Relaxed crystal structures

Sr3Si2As4 (C2/c), relaxed in PBE:
{"group": "C2/c", "cell": {"a": 9.287, "b": 16.974, "c": 7.446, "beta": 122.49}, "sites": [["Sr", "4e", 0, 0.059, 0.25], ["Sr", "4e", 0, 0.5645, 0.25], ["Sr", "4e", 0, 0.8139, 0.25], ["Si", "8f", 0.1512, 0.3207, 0.3443], ["As", "8f", 0.245, 0.4334, 0.252], ["As", "8f", 0.2474, 0.1969, 0.2821]]}

Cs2SiTe3 (C2/m), relaxed in PBE:
{"group": "C2/m", "cell": {"a": 15.218, "b": 8.528, "c": 14.038, "beta": 133.15}, "sites": [["Cs", "4i", 0.2942, 0, 0.9278], ["Cs", "4i", 0.2039, 0, 0.5452], ["Si", "4i", -0.0097, 0, 0.8687], ["Te", "4i", 0.1727, 0, 0.1206], ["Te", "8j", -0.011, 0.2423, 0.7683]]}

InSiTe3 (R-3), relaxed in PBE:
{"group": "R-3", "cell": {"a": 7.157, "c": 23.371}, "sites": [["In", "6c", 0, 0, 0.3332], ["Si", "6c", 0, 0, 0.0498], ["Te", "18f", 0.3377, -0.0002, 0.0818]]}

GeSiTe3 (F-43m), relaxed in PBE:
{"group": "F-43m", "cell": {"a": 16.515}, "sites": [["Si", "16e", 0.0811, 0.0811, 0.0811], ["Ge", "16e", 0.1657, 0.1657, 0.1657], ["Te", "24f", 0.1831, 0, 0], ["Te", "24g", 0.0616, 0.25, 0.25]]}

GeSi3Te6 (R-3m), relaxed in PBE:
{"group": "R-3m", "cell": {"a": 11.483, "c": 28.817}, "sites": [["Ge", "6c", 0, 0, 0.0431], ["Si", "18h", -0.1112, 0.1112, 0.1522], ["Te", "18h", -0.1276, 0.1276, 0.0651], ["Te", "18h", 0.124, -0.124, 0.1855]]}

Ga2Si2Te5 (F-43m), relaxed in PBE:
{"group": "F-43m", "cell": {"a": 15.842}, "sites": [["Si", "16e", 0.0854, 0.0854, 0.0854], ["Ga", "16e", 0.1739, 0.1739, 0.1739], ["Te", "24f", 0.1903, 0, 0], ["Te", "16e", 0.3438, 0.3438, 0.3438]]}

Cs4SiTe4 (I-42m), relaxed in PBE:
{"group": "I-42m", "cell": {"a": 12.708, "c": 7.737}, "sites": [["Si", "2a", 0, 0, 0], ["Te", "8i", 0.1185, 0.1185, 0.1821], ["Cs", "8i", 0.1659, 0.1659, 0.681]]}

Hg2SiTe4 (I41/a), relaxed in PBE:
{"group": "I4_1/a", "origin": 1, "cell": {"a": 13.412, "c": 13.565}, "sites": [["Si", "4a", 0, 0, 0], ["Hg", "8c", 0, 0.25, 0.125], ["Te", "16f", 0.1281, 0.099, 0.0959]]}

Hg3Si5Te12 (R3), no spin, relaxed in PBE:
{"group": "R3", "cell": {"a": 11.599, "c": 33.121}, "sites": [["Si", "3a", 0, 0, 0.0917], ["Si", "3a", 0, 0, 0.1629], ["Si", "9b", 0.1953, 0.1951, -0.0016], ["Te", "9b", 0.2175, 0.2086, 0.0745], ["Te", "9b", -0.2128, -0.2118, -0.0291], ["Te", "9b", 0.4082, 0.3935, -0.0258], ["Te", "9b", 0.1326, 0.4524, -0.1461], ["Hg", "9b", 0.2872, 0.4303, -0.0893]]}

HgSi3Te6 (P-1), no spin, relaxed in PBE:
{"group": "P-1", "cell": {"a": 9.114, "b": 9.065, "c": 14.807, "alpha": 84.8, "beta": 83.28, "gamma": 90.66}, "sites": [["Hg", "1d", 0.5, 0, 0], ["Hg", "1g", 0, 0.5, 0.5], ["Si", "2i", 0.0358, 0.1073, 0.2411], ["Si", "2i", 0.1012, 0.0567, 0.0261], ["Si", "2i", -0.0414, 0.1064, 0.4605], ["Te", "2i", 0.1596, -0.1094, 0.1656], ["Te", "2i", 0.0175, 0.287, 0.1024], ["Te", "2i", -0.2049, 0.041, 0.3413], ["Te", "2i", 0.1841, 0.215, 0.3563], ["Te", "2i", 0.3012, 0.1073, -0.1068], ["Te", "2i", -0.1657, 0.2667, 0.5771]]}

SnSi3Te6 (R-3m), relaxed in PBE:
{"group": "R-3m", "cell": {"a": 11.499, "c": 30.977}, "sites": [["Sn", "6c", 0, 0, 0.0463], ["Si", "18h", -0.1123, 0.1123, 0.1514], ["Te", "18h", -0.1349, 0.1349, 0.071], ["Te", "18h", 0.1239, -0.1239, 0.1817]]}
